Relaxed surfaces of MnTa (Pm-3m)

Miller indices refer to the conventional cell with roughly a = 3.1 Å. A slab's termination, or an adsorbate's site, needn't be the most stable one. Unless it was free, the lattice is the bulk crystal's, which may come from another functional.

A (110) slab (7 Mn and 7 Ta atoms), relaxed in r2SCAN:
14
Lattice="3.045 0 0 0 4.3063 0 0 0 27.819" pbc="T T F"
Ta 1.523 0 7.465
Mn 0 2.153 7.603
Mn 0 0 9.6
Ta 1.523 2.153 9.589
Ta 1.523 0 11.758
Mn 0 2.153 11.767
Mn 0 0 13.909
Ta 1.523 2.153 13.909
Ta 1.523 0 16.061
Mn 0 2.153 16.052
Mn 0 0 18.219
Ta 1.523 2.153 18.23
Mn 0 2.153 20.216
Ta 1.523 0 20.354

A (211) slab (13 Mn and 13 Ta atoms), relaxed in r2SCAN:
26
Lattice="4.3063 0 0 0 5.2741 0 0 0 29.8175" pbc="T T F"
Ta 0 4.327 7.595
Mn 0 1.818 7.662
Ta 2.153 2.61 8.632
Mn 2.153 5.204 8.723
Ta 0 0.908 9.919
Mn 0 3.549 9.927
Mn 2.153 1.77 11.177
Ta 2.153 4.394 11.173
Mn 0 0.001 12.432
Ta 0 2.638 12.433
Ta 2.153 0.875 13.664
Mn 2.153 3.513 13.667
Mn 0 1.758 14.909
Ta 0 4.395 14.909
Mn 2.153 0.003 16.15
Ta 2.153 2.641 16.153
Ta 0 0.878 17.384
Mn 0 3.515 17.385
Mn 2.153 1.746 18.64
Ta 2.153 4.396 18.645
Ta 0 2.608 19.898
Mn 0 5.241 19.89
Mn 2.153 3.586 21.094
Ta 2.153 0.906 21.186
Mn 0 1.698 22.155
Ta 0 4.463 22.223

A (210) slab (24 Mn and 24 Ta atoms), relaxed in r2SCAN:
48
Lattice="3.045 0 0 0 13.6178 0 0 0 31.2413" pbc="T T F"
Mn 0 0.194 7.697
Ta 1.523 2.053 8.174
Ta 1.523 8.994 8.248
Mn 0 10.759 8.903
Mn 0 4.043 8.967
Ta 1.523 6.062 9.427
Ta 1.523 12.929 9.433
Mn 0 8.15 10.133
Mn 0 1.356 10.223
Ta 1.523 3.404 10.863
Ta 1.523 10.227 10.886
Mn 0 5.465 11.512
Mn 0 12.259 11.557
Ta 1.523 0.67 12.215
Ta 1.523 7.479 12.19
Mn 0 2.724 12.92
Mn 0 9.521 12.906
Ta 1.523 4.771 13.582
Ta 1.523 11.575 13.59
Mn 0 6.809 14.248
Mn 0 13.616 14.267
Ta 1.523 2.042 14.935
Ta 1.523 8.843 14.932
Mn 0 4.094 15.619
Mn 0 10.885 15.622
Ta 1.523 6.136 16.309
Ta 1.523 12.937 16.306
Mn 0 1.364 16.974
Mn 0 8.171 16.993
Ta 1.523 3.404 17.652
Ta 1.523 10.208 17.659
Mn 0 5.459 18.335
Mn 0 12.255 18.321
Ta 1.523 0.692 19.026
Ta 1.523 7.501 19.052
Mn 0 2.72 19.684
Mn 0 9.514 19.729
Ta 1.523 4.753 20.356
Ta 1.523 11.575 20.378
Mn 0 0.006 21.018
Mn 0 6.83 21.108
Ta 1.523 2.05 21.808
Ta 1.523 8.917 21.814
Mn 0 4.22 22.339
Mn 0 10.936 22.275
Ta 1.523 5.986 22.994
Ta 1.523 12.926 23.067
Mn 0 1.168 23.544

A (111) slab (18 Mn and 18 Ta atoms), relaxed in r2SCAN:
36
Lattice="4.3063 0 0 0 7.4588 0 0 0 30.7224" pbc="T T F"
Mn 0 7.425 7.775
Ta 0 2.53 8.438
Ta 2.153 6.181 8.416
Mn 2.153 1.263 9.237
Mn 0 4.948 9.292
Ta 2.153 3.722 10.006
Ta 0 7.458 10.08
Mn 0 2.48 10.929
Mn 2.153 6.221 10.947
Ta 2.153 1.25 11.846
Ta 0 4.963 11.845
Mn 0 0 12.746
Mn 2.153 3.726 12.721
Ta 0 2.484 13.611
Ta 2.153 6.216 13.606
Mn 2.153 1.248 14.488
Mn 0 4.968 14.484
Ta 0 0 15.361
Ta 2.153 3.729 15.361
Mn 0 2.491 16.238
Mn 2.153 6.211 16.235
Ta 2.153 1.243 17.117
Ta 0 4.975 17.112
Mn 0 0 17.976
Mn 2.153 3.733 18.001
Ta 0 2.496 18.877
Ta 2.153 6.208 18.876
Mn 2.153 1.237 19.775
Mn 0 4.979 19.793
Ta 0 0.001 20.643
Ta 2.153 3.737 20.716
Mn 0 2.511 21.431
Mn 2.153 6.196 21.486
Ta 2.153 1.278 22.306
Ta 0 4.929 22.284
Mn 0 0.033 22.947
